Relaxed structures: C2/m Nb2Se(100) on Pm-3m NbIr3(110)

2 cells of Nb2Se(100) on 3 of NbIr3(110), with [010] along [1-11]; the film is strained by +2.3% and −1.7% in the plane and −0.4% along its normal. The learned potential PET-MAD placed the film on the substrate, for up to three pairs of terminations. DFT then relaxed up to 6 Å on each side of the interface, with the rest of the substrate held and the rest of the film rigid, and the same atoms of each slab alone.

The interface (45 Ir, 47 Nb and 16 Se atoms), relaxed in r2SCAN+rVV10:
108
Lattice="3.8878 5.4981 0 -7.7755 5.4981 0 0 0 40.32" pbc="T T F"
Nb -3.886 2.751 7.2
Nb 0.002 2.751 7.2
Ir -3.887 5.492 7.214
Ir 0.001 5.492 7.214
Nb -3.886 8.249 7.2
Ir -3.887 10.99 7.214
Ir -1.944 1.382 8.363
Ir -1.944 4.11 8.361
Ir 1.944 4.11 8.361
Ir -5.832 6.88 8.363
Ir -1.944 6.88 8.363
Ir -1.944 9.608 8.361
Nb 0 0 9.815
Ir -0.001 2.746 9.794
Nb -3.888 5.498 9.815
Nb 0 5.498 9.815
Ir -3.889 8.244 9.794
Ir -0.001 8.244 9.794
Ir -1.944 1.375 11.187
Ir -1.943 4.119 11.189
Ir 1.945 4.119 11.189
Ir -5.831 6.873 11.187
Ir -1.944 6.873 11.187
Ir -1.943 9.617 11.189
Ir 0 0 12.565
Nb -3.888 2.749 12.565
Nb 0 2.749 12.565
Ir -3.888 5.498 12.565
Ir 0 5.498 12.565
Nb -3.888 8.247 12.565
Ir -1.944 1.375 13.939
Ir -5.832 4.124 13.939
Ir -1.944 4.124 13.939
Ir 1.944 4.124 13.939
Ir -5.832 6.873 13.939
Ir -1.944 6.873 13.939
Ir 0 2.749 15.316
Ir -3.891 2.751 15.322
Nb -3.899 5.494 15.314
Nb -0.006 5.499 15.34
Nb 3.883 5.498 15.343
Ir -3.895 8.244 15.308
Ir -1.968 6.88 16.639
Ir -1.962 9.615 16.65
Ir -1.952 4.121 16.668
Ir 1.935 4.117 16.671
Ir -5.835 6.87 16.667
Ir 1.934 6.872 16.659
Ir -0.018 5.502 18.018
Ir -0.033 0.023 18.066
Nb -3.867 2.739 18.091
Nb 0.014 2.75 18.128
Ir -3.924 5.474 18.064
Nb -3.924 8.255 18.12
Ir -1.987 6.821 19.274
Ir -1.922 1.379 19.355
Ir -1.933 4.148 19.354
Ir -5.879 4.174 19.358
Ir 1.962 4.165 19.409
Ir -5.793 6.817 19.406
Nb -3.972 5.424 21.011
Se -3.14 2.78 21.222
Se -1.29 5.63 21.421
Nb -1.927 8.217 21.43
Nb -6.971 5.479 21.472
Nb -5.028 8.156 21.479
Se 2.128 5.2 22.038
Se 0.191 2.458 22.179
Nb -1.776 3.816 23.271
Nb 0.219 6.588 23.284
Nb -4.683 3.907 23.619
Nb -2.791 6.604 23.598
Nb -5.657 6.6 23.79
Nb -3.709 9.358 23.777
Nb -0.819 1.106 24.177
Nb 1.142 3.881 24.178
Se -0.88 5.275 25.248
Se -2.821 2.524 25.266
Nb -3.498 5.015 25.975
Nb -6.384 5.088 26.002
Nb -4.441 7.837 26.002
Nb -1.554 7.764 25.975
Se 0.702 2.129 26.146
Se 2.646 4.878 26.146
Se -2.074 4.021 28.209
Se -0.13 6.77 28.209
Nb -4.704 3.812 28.36
Nb -5.652 6.637 28.391
Nb -2.76 6.561 28.36
Nb -3.708 9.386 28.391
Se -0.485 0.885 29.171
Se 1.459 3.634 29.171
Nb -2.472 2.255 30.201
Nb -0.529 5.003 30.201
Nb -3.482 5.036 30.493
Nb -1.538 7.786 30.493
Nb -6.384 5.06 30.773
Nb -4.44 7.809 30.773
Nb 0.39 2.32 31.184
Nb 2.334 5.069 31.184
Se -1.585 3.694 32.292
Se 0.359 6.443 32.292
Nb -4.235 3.512 32.643
Nb -2.291 6.261 32.643
Nb -5.072 6.175 32.958
Nb -3.128 8.924 32.958
Se 0.053 0.489 33.148
Se 1.997 3.238 33.148

The strained slab of C2/m Nb2Se(100) alone (32 Nb and 16 Se atoms), relaxed in r2SCAN+rVV10:
48
Lattice="3.8878 5.4981 0 -7.7755 5.4981 0 0 0 25.6" pbc="T T F"
Se -3.435 2.869 6.843
Se -1.491 5.618 6.843
Nb -4.129 5.426 7.036
Nb -2.185 8.175 7.036
Nb -6.897 5.327 7.317
Nb -4.953 8.075 7.317
Se 0.147 2.414 7.684
Se 2.091 5.163 7.684
Nb -1.83 3.788 8.817
Nb 0.114 6.537 8.817
Nb -4.809 3.832 9.201
Nb -2.865 6.581 9.201
Nb -5.743 6.582 9.454
Nb -3.799 9.331 9.454
Nb -0.943 1.125 9.741
Nb 1.001 3.874 9.741
Se -2.934 2.498 10.813
Se -0.99 5.248 10.813
Nb -3.606 5 11.596
Nb -6.492 5.073 11.623
Nb -1.662 7.748 11.596
Nb -4.548 7.822 11.623
Se 0.594 2.114 11.767
Se 2.538 4.863 11.767
Se -2.182 4.006 13.83
Se -0.238 6.755 13.83
Nb -4.812 3.796 13.981
Nb -2.868 6.545 13.981
Nb -5.76 6.622 14.012
Nb -3.816 9.371 14.012
Se -0.593 0.869 14.792
Se 1.351 3.618 14.792
Nb -2.58 2.239 15.822
Nb -0.636 4.988 15.822
Nb -3.589 5.021 16.114
Nb -1.645 7.77 16.114
Nb -6.491 5.045 16.394
Nb -4.548 7.794 16.394
Nb 0.282 2.304 16.805
Nb 2.226 5.053 16.805
Se -1.693 3.679 17.913
Se 0.251 6.428 17.913
Nb -4.342 3.497 18.264
Nb -2.398 6.246 18.264
Nb -5.179 6.16 18.579
Nb -3.236 8.909 18.579
Se -0.055 0.474 18.769
Se 1.889 3.223 18.769

The interface (45 Ir, 47 Nb and 16 Se atoms), relaxed in r2SCAN+rVV10:
108
Lattice="3.8878 5.4981 0 -7.7755 5.4981 0 0 0 40.32" pbc="T T F"
Ir -5.828 4.139 7.161
Ir -1.94 4.139 7.161
Ir 1.948 4.139 7.161
Ir -5.83 6.86 7.162
Ir -1.942 6.86 7.162
Ir 1.946 6.86 7.162
Nb 0.002 0.004 8.317
Nb -3.886 5.502 8.317
Nb 0.002 5.502 8.317
Ir -3.885 2.75 8.44
Ir 0.003 2.75 8.44
Ir -3.885 8.248 8.44
Ir -5.833 4.126 9.794
Ir -1.945 4.126 9.794
Ir 1.943 4.126 9.794
Ir -5.83 6.866 9.792
Ir -1.943 6.866 9.792
Ir 1.945 6.866 9.792
Nb -3.887 2.751 11.128
Nb 0.001 2.751 11.128
Nb -3.887 8.249 11.128
Ir 0 0.001 11.162
Ir -3.888 5.499 11.162
Ir 0 5.499 11.162
Ir -1.944 1.375 12.524
Ir -5.832 4.124 12.524
Ir -1.944 4.124 12.524
Ir 1.944 4.124 12.524
Ir -5.832 6.873 12.524
Ir -1.944 6.873 12.524
Nb 0 0 13.899
Ir -3.888 2.749 13.899
Ir 0 2.749 13.899
Nb -3.888 5.498 13.899
Nb 0 5.498 13.899
Ir -3.888 8.247 13.899
Ir -1.941 1.376 15.288
Ir -5.829 4.126 15.269
Ir -1.938 4.126 15.284
Ir 1.94 4.126 15.286
Ir -5.829 6.875 15.282
Ir -1.943 6.874 15.283
Ir -0.005 0.008 16.629
Nb -3.879 2.75 16.642
Nb 0.003 2.746 16.642
Nb -3.902 8.253 16.637
Ir -3.885 5.509 16.667
Ir 0.015 5.49 16.657
Ir -5.814 4.113 17.995
Ir -1.943 6.868 18.043
Ir -1.916 1.409 18.099
Ir -1.938 4.138 18.113
Ir 1.901 4.112 18.109
Ir -5.819 6.888 18.076
Nb 3.85 5.506 19.243
Nb -3.88 5.407 19.308
Nb -0.003 5.56 19.326
Ir -3.823 8.289 19.297
Ir -0.01 8.251 19.293
Ir -0.005 2.783 19.457
Nb 2.306 4.044 21.218
Nb 1.609 6.917 21.411
Se -4.516 7.021 21.405
Se -2.709 9.769 21.417
Nb 0.636 1.312 21.542
Nb -0.462 4.116 21.724
Se -3.044 3.89 22.108
Se -1.033 6.637 22.119
Nb -4.989 5.199 23.336
Nb -3.024 7.981 23.319
Nb 1.758 2.546 23.689
Nb 3.69 5.234 23.7
Nb -1.121 2.525 23.873
Nb 0.842 5.305 23.873
Nb -2.099 5.294 24.229
Nb -0.143 8.047 24.193
Se -4.117 6.676 25.294
Se -2.163 9.417 25.329
Nb -6.733 6.433 26.045
Nb -4.789 9.182 26.045
Nb 0.1 3.757 26.072
Nb 2.044 6.506 26.072
Se -2.533 3.547 26.215
Se -0.589 6.296 26.215
Se -5.309 5.439 28.279
Se -3.365 8.188 28.279
Nb -5.995 7.978 28.43
Nb -4.051 10.727 28.43
Nb -1.112 2.557 28.46
Nb 0.832 5.306 28.46
Se -1.776 5.051 29.241
Se 0.168 7.801 29.241
Nb -3.763 6.421 30.271
Nb -1.82 9.17 30.271
Nb -6.717 6.454 30.562
Nb -4.773 9.203 30.562
Nb 0.101 3.729 30.842
Nb 2.045 6.478 30.842
Nb -2.845 3.737 31.254
Nb -0.901 6.486 31.254
Se -4.82 5.112 32.362
Se -2.876 7.861 32.362
Nb -5.526 7.679 32.713
Nb -3.582 10.428 32.713
Nb -0.531 2.095 33.027
Nb 1.413 4.844 33.027
Se -1.238 4.656 33.218
Se 0.706 7.405 33.218
